Relaxed structures: amorphous Zn77Ga16Si7 oxide

A learned potential made each cell by melting and quenching, and DFT then relaxed it at 0 K.

A cell of the glass, with its volume free (Ga8O54Si3Zn36), relaxed in r2SCAN+rVV10:
101
Lattice="10.6218 0 0 0 10.6218 0 0 0 10.6218" pbc="T T T"
O 0.763 5.32 0.008
Zn 7.373 2.228 0.073
O 9.31 2.824 0.202
O 6.427 3.878 0.336
Ga 8.71 7.936 0.302
O 10.605 7.953 0.625
Zn 6.365 9.797 0.617
Zn 2.083 4.174 0.774
O 5.361 6.067 0.888
O 6.868 0.855 1.243
Ga 1.002 9.379 1.257
O 3.88 3.812 1.444
Si 5.377 4.519 1.401
O 4.686 9.085 1.413
Zn 10.423 6.093 1.547
O 7.599 8.525 1.588
Zn 1.303 1.576 1.729
O 10.618 0.171 1.795
Zn 9.437 3.527 1.95
Zn 5.401 7.477 2.157
O 0.84 3.392 2.327
O 2.074 8.608 2.563
O 2.882 1.055 2.795
O 9.151 5.334 2.754
Zn 3.698 9.903 2.824
O 5.955 4.33 2.927
Zn 7.064 1.326 3.025
O 1.346 6.049 2.954
Zn 4.072 2.64 3.067
O 8.772 2.35 3.337
Zn 9.634 0.545 3.413
Zn 7.338 5.601 3.419
Si 2.245 7.299 3.528
Zn 7.972 8.584 3.544
O 3.785 6.793 3.578
Ga 1.351 4.356 3.792
O 6.477 7.307 3.818
O 5.564 1.906 4.143
O 7.901 10.439 4.088
O 2.855 3.519 4.415
Zn 1.96 1.328 4.525
O 9.506 7.871 4.512
O 4.468 9.263 4.511
Zn 9.596 6.029 4.693
O 0.35 0.305 4.836
Zn 9.095 3.292 4.97
Zn 6.116 3.608 4.956
Ga 4.983 7.294 4.975
O 1.751 7.729 5.01
Zn 5.25 0.312 5.215
O 0.119 4.488 5.189
O 7.924 4.895 5.276
Zn 0.121 9.054 5.385
O 5.298 5.451 5.639
O 3.369 0.709 5.798
Zn 3.623 4.521 5.937
Zn 7.934 0.123 5.988
Zn 3.118 9.234 6.046
O 8.903 1.905 6.339
O 1.427 2.165 6.571
O 4.401 7.816 6.722
Zn 10.557 0.889 6.759
O 6.214 10.427 6.831
O 6.445 3.28 6.887
Ga 6.796 5.381 6.95
Zn 1.397 7.153 6.934
O 9.277 9.632 6.916
Zn 0.965 4.082 7.001
Si 2.919 1.675 7.051
O 2.332 5.482 7.085
O 1.449 9.128 7.073
O 3.738 3.039 7.244
O 7.316 7.246 7.154
Ga 8.126 2.918 7.718
Ga 8.927 7.953 7.719
Zn 5.964 8.582 7.69
Zn 3.868 6.428 8.134
O 10.392 6.85 8.096
O 2.961 0.69 8.315
O 10.337 3.521 8.333
O 8.015 4.697 8.296
Zn 5.184 3.435 8.515
O 5.445 5.405 8.49
Zn 5.812 0.596 8.573
O 0.021 0.677 8.816
Zn 1.553 9.988 8.767
O 7.698 1.489 8.863
Zn 8.852 10.593 8.853
Zn 9.691 5.141 9.28
O 2.821 7.534 9.299
O 8.465 8.821 9.344
O 5.538 9.406 9.422
O 5.035 1.92 9.683
Ga 0.056 2.324 9.706
Zn 1.079 7.011 9.739
Zn 6.82 5.549 9.941
Zn 3.298 1.358 10.127
Zn 3.845 8.799 10.297
O 1.72 2.379 10.564
O 8.561 6.156 10.56
O 2.218 10.037 10.618

A cell of the glass, with its volume free (Ga8O54Si3Zn36), relaxed in r2SCAN+rVV10:
101
Lattice="10.7095 0 0 0 10.7095 0 0 0 10.7095" pbc="T T T"
O 2.533 4.524 0.34
Zn 3.77 7.997 0.304
O 5.298 0.696 0.528
Zn 6.676 9.953 0.512
O 8.193 0.739 0.715
O 7.26 5.791 0.75
Zn 6.198 2.377 0.867
O 4.961 3.967 0.938
Si 1.215 9.578 0.87
O 0.443 8.133 1.011
Zn 8.434 7.136 1.322
O 2.793 9.446 1.287
Zn 8.747 2.518 1.458
O 8.019 8.934 1.508
O 4.157 6.606 1.608
Zn 1.102 1.828 1.689
Zn 10.5 4.876 1.848
Zn 3.988 0.149 1.909
Zn 9.267 10.421 1.912
O 0.447 10.608 1.895
Ga 3.09 5.191 2.028
Zn 6.314 4.872 2.164
O 10.362 3.009 2.44
O 2.8 1.592 2.528
O 7.149 3.099 2.459
O 1.43 5.649 2.698
O 9.494 6.329 2.708
Zn 0.446 7.403 2.803
O 5.269 9.375 2.976
Zn 4.871 7.481 3.15
Zn 7.214 9.248 3.271
O 8.161 0.276 3.555
O 3.63 4.345 3.691
O 6.147 6.037 3.707
Zn 7.006 1.891 3.919
Ga 3.592 2.499 3.909
O 5.128 1.51 4.007
Zn 8.096 6.082 4.1
Zn 10.261 3.417 4.365
O 8.14 8.014 4.467
Zn 4.754 10.409 4.538
Zn 2.011 5.684 4.575
O 3.592 6.946 4.647
O 0.891 7.808 4.676
O 8.628 4.368 4.78
Zn 4.895 5.366 5.098
Zn 9.11 0.454 5.179
O 2.934 10.081 5.256
O 10.565 1.692 5.364
Zn 9.9 8.074 5.508
Ga 2.558 8.271 5.457
O 2.782 2.21 5.592
O 0.808 4.525 5.553
Zn 1.445 0.669 5.653
O 7.656 1.913 5.923
Zn 7.32 8.85 5.947
O 5.9 10.108 6.069
Ga 7.73 3.849 6.286
O 6.027 4.469 6.395
O 9.22 9.688 6.374
Ga 2.044 3.568 6.63
O 9.198 6.709 6.797
O 3.323 4.881 6.949
Zn 3.641 0.438 6.982
Ga 6.578 0.857 7.001
Zn 10.391 5.208 7.119
Zn 10.035 2.268 7.191
O 2.66 7.825 7.207
O 5.056 1.736 7.476
O 1.734 0.2 7.592
O 9.031 3.838 7.599
Zn 4.813 3.699 7.66
O 7.074 8.086 7.671
O 1.09 2.836 8.007
Si 8.328 7.14 8.127
Ga 2.783 6.271 8.269
Zn 9.192 9.793 8.328
O 1.023 5.597 8.48
O 7.239 0.064 8.563
O 9.841 0.887 8.559
Zn 2.347 9.193 8.631
Zn 5.799 9.205 8.61
O 4.122 10.129 8.644
O 7.579 5.913 8.835
Ga 0.94 1.077 9.093
O 9.365 7.992 9.104
O 3.958 2.971 9.375
O 4.427 5.521 9.395
Zn 4.568 1.122 9.47
Zn 8.308 1.427 9.604
O 2.397 7.478 9.735
Zn 0.9 4.009 9.79
Zn 0.393 6.963 9.99
O 1.12 10.087 10.027
Zn 8.442 4.74 10.086
Zn 6.08 6.497 10.088
O 7.69 3.039 10.383
Si 3.996 4.243 10.37
O 5.641 8.389 10.395
O 0.831 2.209 10.546
O 10.244 5.23 10.677

A cell of the glass, with its volume free (Ga6O53Si4Zn36), relaxed in r2SCAN+rVV10:
99
Lattice="10.6324 0 0 0 10.6324 0 0 0 10.6324" pbc="T T T"
O 2.045 4.943 0.074
O 3.015 1.865 0.171
O 7.143 0.419 0.424
Si 3.591 0.41 0.578
Zn 8.275 4.711 0.674
Zn 6.257 2.103 0.837
Zn 5.299 5.585 0.79
O 4.163 7.165 0.779
O 9.686 8.934 0.852
Ga 0.707 5.756 0.984
O 9.942 1.131 1.094
Zn 0.549 10.361 1.227
O 2.414 10.131 1.28
O 5.238 3.706 1.392
Zn 8.279 10.218 1.716
O 4.63 0.872 1.795
O 7.84 3.017 1.767
O 10.006 4.714 1.759
Zn 3.594 2.954 1.923
O 6.98 5.669 1.858
O 6.652 8.855 1.858
O 1.304 7.119 2.07
Zn 9.793 2.704 2.224
Ga 3.174 7.281 2.303
Zn 10.393 8.121 2.691
Zn 5.297 9.934 2.653
Ga 6.675 4.035 2.843
O 2.05 3.137 2.911
Zn 7.041 7.325 2.927
O 3.376 5.704 3.197
O 0.45 9.827 3.185
O 3.784 8.678 3.363
Zn 2.377 10.001 3.353
Zn 9.332 5.483 3.511
O 8.907 7.406 3.622
O 8.339 10.61 3.648
Zn 1.788 4.843 3.736
O 10.265 2.229 4.014
O 5.366 3.559 4.087
O 7.886 4.438 4.314
Zn 10.148 0.308 4.418
Zn 1.604 2.133 4.453
Zn 4.651 5.369 4.528
O 5.948 6.836 4.532
O 5.821 10.199 4.516
O 0.26 5.348 4.632
O 2.398 0.432 4.915
Si 7.324 10.621 4.909
Zn 4.858 8.402 5
Zn 8.829 2.875 5.09
O 7.282 1.542 5.516
Zn 9.323 7.974 5.492
Ga 5.92 2.827 5.669
Zn 7.104 5.732 5.892
O 0.451 8.407 6.112
O 7.923 9.556 6.052
O 1.748 3.106 6.205
O 3.749 4.986 6.237
O 4.268 2.304 6.33
Ga 10.266 5.24 6.337
Zn 3.75 0.405 6.377
O 10.324 0.608 6.369
Zn 1.308 10.065 6.396
O 8.818 6.394 6.48
O 4.516 9.237 6.705
Si 3.199 3.528 6.776
O 9.483 3.565 6.778
O 6.507 3.988 6.974
Zn 6.389 8.76 7.154
Zn 0.286 2.247 7.266
O 6.158 6.866 7.302
Zn 4.297 6.413 7.562
Zn 9.254 10.131 7.601
O 0.73 5.641 7.738
O 2.387 0.112 7.814
Zn 0.929 7.56 7.784
Zn 7.981 3.217 8.088
O 3.318 3.613 8.379
O 2.867 7.482 8.438
O 8.655 1.243 8.513
Zn 3.492 9.362 8.569
Zn 5.231 3.775 8.734
O 9.978 8.737 8.79
O 6.763 9.646 8.752
Zn 7.086 6.227 8.892
O 0.289 2.963 9.146
Zn 10.253 4.89 9.074
Ga 7.006 0.712 9.241
O 6.313 2.393 9.376
O 8.314 4.696 9.394
O 5.165 5.57 9.429
Zn 2.091 3.172 9.807
Zn 9.795 1.676 9.984
Zn 3.163 6.322 9.952
O 7.833 7.563 10.11
Si 9.404 7.992 10.136
O 4.397 10.1 10.147
O 10.316 6.615 10.298
Zn 6.263 9.021 10.585

A cell of the glass, with its volume free (Ga8O54Si3Zn36), relaxed in r2SCAN+rVV10:
101
Lattice="10.6617 0 0 0 10.6617 0 0 0 10.6617" pbc="T T T"
O 7.815 10.432 0.075
Zn 3.665 8.907 0.261
O 5.12 10.137 0.405
Ga 6.37 3.148 0.692
Zn 6.708 8.885 0.669
O 8.149 2.912 1.132
O 5.622 4.74 1.095
Ga 3.277 2.813 1.175
O 9.326 5.43 1.206
Si 8.793 6.954 1.176
Zn 0.282 9.484 1.18
O 4.268 7.235 1.292
Zn 8.375 0.974 1.495
Zn 0.458 2.185 1.527
O 7.217 7.117 1.481
O 2.143 8.986 1.527
O 5.003 2.185 1.592
Zn 2.332 6.782 1.579
O 10.22 0.451 1.96
O 2.224 1.673 2.123
O 9.783 7.966 2.05
O 2.887 4.429 2.212
Zn 5.346 0.303 2.256
Zn 8.875 4.147 2.546
O 6.132 9.099 2.692
Ga 5.374 7.448 2.807
Zn 4.819 4.299 2.852
O 7.211 0.899 3.058
O 10.644 3.482 3.137
O 1.222 6.539 3.209
Ga 2.751 9.37 3.218
Ga 1.403 4.664 3.319
O 3.959 0.01 3.682
Zn 10.454 0.035 3.789
Zn 3.279 1.818 3.875
O 7.516 4.289 3.852
O 5.385 5.885 3.868
Ga 10.444 7.798 3.853
Zn 7.487 9.736 3.87
O 3.835 8.015 3.978
Zn 6.876 2.35 4.214
O 1.171 9.178 4.2
O 4.884 2.965 4.303
O 9.239 9.256 4.473
Si 6.854 5.576 4.631
O 7.585 6.997 4.567
Zn 2.94 6.552 4.785
Zn 10.601 2.837 5.073
O 2.037 4.848 5.094
O 1.922 2.228 5.169
O 10.315 0.967 5.445
Zn 4.622 9.514 5.379
O 10.317 6.88 5.503
O 6.541 9.921 5.593
Zn 5.526 3.454 6.127
Zn 6.857 7.993 6.076
Zn 1.777 8.694 6.138
O 7.243 2.428 6.183
O 6.582 5.099 6.178
Zn 1.41 0.75 6.285
O 10.004 4.183 6.256
O 2.985 10.175 6.325
Zn 9.254 10.226 6.258
Zn 2.729 3.478 6.371
O 2.227 6.883 6.606
Ga 0.77 5.369 6.66
O 5.033 7.926 6.728
Si 9.919 7.552 6.941
Zn 6.862 0.707 6.963
Zn 8.219 4.05 7.007
O 0.03 8.993 7.077
O 4.218 2.721 7.287
O 8.336 7.636 7.37
Zn 3.746 0.842 7.672
Zn 3.763 6.872 7.785
O 8.444 0.067 7.853
O 1.674 4.215 7.885
O 10.561 6.498 8.002
O 5.424 0.11 8.172
O 1.817 0.953 8.238
Zn 5.236 8.887 8.437
Zn 1.768 9.779 8.848
O 8.127 4.882 8.862
Zn 4.701 3.554 8.992
O 4.281 5.485 9.007
Ga 7.828 6.695 8.951
O 3.274 8.603 9.043
Zn 1.283 2.6 9.103
Zn 9.167 10.054 9.402
O 6.302 7.604 9.531
O 6.215 2.566 9.623
Zn 2.402 5.033 9.558
Zn 0.284 7.332 9.745
Zn 6.171 0.658 9.891
O 0.223 9.348 9.912
O 3.021 3.162 10.076
Zn 9.162 4.045 10.301
O 9.001 7.429 10.253
O 10.66 2.875 10.458
Zn 5.273 6.206 10.579
O 1.543 6.292 10.606

A cell of the glass, with its volume free (Ga8O54Si3Zn36), relaxed in r2SCAN+rVV10:
101
Lattice="10.7519 0 0 0 10.7519 0 0 0 10.7519" pbc="T T T"
Zn 4.837 5.516 0.22
Zn 1.229 8.28 0.215
O 4.856 0.754 0.257
O 2.102 1.878 0.467
Zn 10.319 3.965 0.946
Ga 3.151 0.345 1.043
O 7.612 1.457 0.953
O 8.886 5.401 1.044
Zn 9.384 7.293 1.064
O 4.144 3.902 1.199
O 1.226 4.761 1.236
Si 6.3 8.119 1.528
Ga 2.371 3.398 1.589
O 5.328 6.798 1.62
O 0.313 7.848 1.783
Zn 6.151 0.471 1.921
O 7.786 7.891 2.193
O 5.549 9.372 2.187
Zn 0.79 6.196 2.617
Zn 8.345 2.096 2.701
O 9.891 3.164 2.734
Zn 5.333 3.453 2.681
O 2.828 10.408 2.763
Zn 8.592 4.783 2.874
O 4.923 1.608 3.105
Zn 4.188 6.271 3.096
O 2.216 2.721 3.315
O 7.142 3.654 3.38
O 7.587 0.578 3.514
O 2.355 5.796 3.629
Zn 4.329 9.417 3.678
O 9.663 6.159 3.772
Ga 8.293 7.429 3.938
Zn 0.372 2.61 4.137
Zn 3.274 1.263 4.176
O 4.835 4.708 4.16
Zn 1.374 10.034 4.165
Zn 2.995 4.132 4.512
O 6.897 6.428 4.568
O 4.089 7.646 4.558
Zn 9.023 0.104 4.695
O 0.069 0.725 4.67
Zn 6.148 1.238 4.677
O 0.874 8.358 4.98
O 8.673 8.859 5.037
Ga 6.48 4.335 5.145
O 5.32 10.293 5.078
Zn 2.226 7.036 5.199
O 0.509 3.989 5.524
O 2.566 0.098 5.591
Zn 9.868 5.26 5.559
Ga 5.448 6.912 5.62
O 6.099 2.623 6.024
O 8.194 4.297 6.038
O 3.039 2.986 6.099
Ga 10.201 8.436 6.144
Zn 6.916 9.601 6.083
O 7.957 0.41 6.386
Zn 4.038 9.77 6.477
Zn 0.846 0.672 6.655
Zn 8.006 2.425 6.744
O 5.782 5.403 6.723
O 2.506 5.881 6.703
Ga 1.798 4.167 6.85
O 9.683 6.809 6.828
O 5.774 8.283 6.756
Zn 4.467 2.089 7.08
O 10.401 9.838 7.307
Zn 7.8 5.799 7.385
O 9.79 1.839 7.475
O 4.586 0.331 7.943
Ga 9.001 0.127 7.995
O 3.386 8.588 7.967
Zn 5.009 4.703 8.352
Zn 2.501 6.827 8.388
O 1.641 0.915 8.473
Zn 10.12 3.414 8.498
Zn 5.105 7.658 8.462
O 1.214 3.951 8.568
O 7.543 9.679 8.639
O 9.068 5.032 8.714
O 4.177 3.028 8.819
Zn 10.186 6.61 8.809
O 7.019 7.008 8.764
Zn 2.936 10.241 8.79
O 7.417 1.611 9.07
Zn 6.008 0.247 9.164
Zn 2.367 2.573 9.253
O 4.158 6.205 9.323
O 1.051 7.208 9.47
Si 7.656 8.296 9.508
O 9.521 0.366 9.974
O 9.144 7.967 10.006
Zn 0.658 0.489 10.094
O 6.156 4.291 10.116
Zn 7.952 4.747 10.25
Si 8.455 1.588 10.335
O 9.369 2.937 10.381
Zn 5.146 2.653 10.501
O 6.572 8.556 10.731
O 2.138 9.971 10.659

A cell of the glass, with its volume free (Ga8O54Si3Zn36), relaxed in r2SCAN+rVV10:
101
Lattice="10.7258 0 0 0 10.7258 0 0 0 10.7258" pbc="T T T"
O 1.063 0.025 0.135
Si 10.217 0.44 0.209
O 8.071 3.284 0.191
O 2.198 3.205 0.299
Zn 0.844 4.648 0.304
Ga 3.253 6.845 0.262
O 5.186 3.22 0.515
Zn 6.022 5.173 0.509
O 9.466 9.741 0.459
Zn 2.498 1.316 0.559
Si 8.738 4.648 0.741
Ga 7.609 9.425 0.764
O 1.642 6.266 1.009
O 7.171 0.363 1.229
Zn 6.676 2.182 1.156
O 4.404 5.852 1.322
Zn 3.589 3.963 1.429
O 10.126 4.346 1.541
Zn 3.123 9.549 1.5
O 10.118 1.367 1.564
O 9.638 7.26 1.56
O 7.594 5.268 1.77
O 2.552 0.498 2.339
Ga 0.598 7.11 2.274
O 7.071 8.577 2.356
O 1.346 8.77 2.495
Zn 8.462 0.771 2.679
O 4.095 8.339 2.688
Zn 0.607 10.536 2.66
Zn 8.153 7.054 2.804
Zn 10.345 2.931 2.859
O 7.165 2.255 3.033
O 3.059 4.303 3.221
Zn 4.213 6.129 3.352
Zn 7.305 4.126 3.529
Ga 5.639 8.969 3.46
O 9.797 0.097 3.874
O 0.528 6.25 3.882
O 1.168 2.521 3.996
Zn 2.585 8.681 4.027
O 5.177 10.689 3.968
Zn 3.416 0.677 4.082
O 5.794 5.155 4.088
O 9.112 3.571 4.298
Zn 6.437 1.264 4.524
Si 2.425 3.477 4.454
Zn 9.752 5.316 4.644
O 8.32 6.614 4.635
O 3.08 6.984 4.771
Zn 0.518 0.973 5.059
O 3.612 2.463 5.064
O 5.677 8.139 5.128
O 1.997 10.307 5.053
Zn 5.12 3.98 5.541
Ga 1.51 6.185 5.498
Zn 6.59 6.435 5.599
O 2.067 4.428 5.704
Zn 9.02 10.28 5.736
O 6.592 2.73 5.866
O 7.205 0.032 5.99
Zn 8.611 2.715 6.027
O 10.165 8.903 6.293
O 9.934 1.256 6.443
Zn 9.263 7.288 6.445
Zn 5.615 9.638 6.353
O 10.576 5.72 6.458
Zn 4.044 7.3 6.535
O 4.985 5.579 6.634
Zn 1.286 9.171 6.617
Zn 3.229 1.831 6.995
O 4.537 0.445 7.131
O 1.988 7.299 7.051
Zn 6.316 1.344 7.24
Zn 0.113 3.946 7.346
O 7.664 6.778 7.352
O 1.48 2.442 7.608
O 8.887 3.631 7.765
O 4.934 8.51 7.909
Zn 0.384 0.888 8.03
O 1.805 10.207 8.155
O 4.126 3.184 8.393
Zn 4.655 5.102 8.446
Zn 7.975 5.199 8.446
Ga 1.398 6.457 8.608
Zn 6.438 7.555 8.715
Zn 3.849 10.033 8.708
O 0.794 4.765 9.041
O 6.64 1.655 9.064
Zn 2.311 3.469 9.076
Zn 8.41 2.392 9.209
O 3.128 6.04 9.314
O 6.244 5.617 9.405
O 0.229 7.69 9.429
O 9.859 1.162 9.53
Ga 4.988 2.138 9.689
Zn 1.392 9.189 9.772
O 3.938 0.703 10.121
O 7.658 8.169 10.143
O 9.022 5.625 10.18
Ga 9.407 7.494 10.448
O 3.155 8.64 10.538
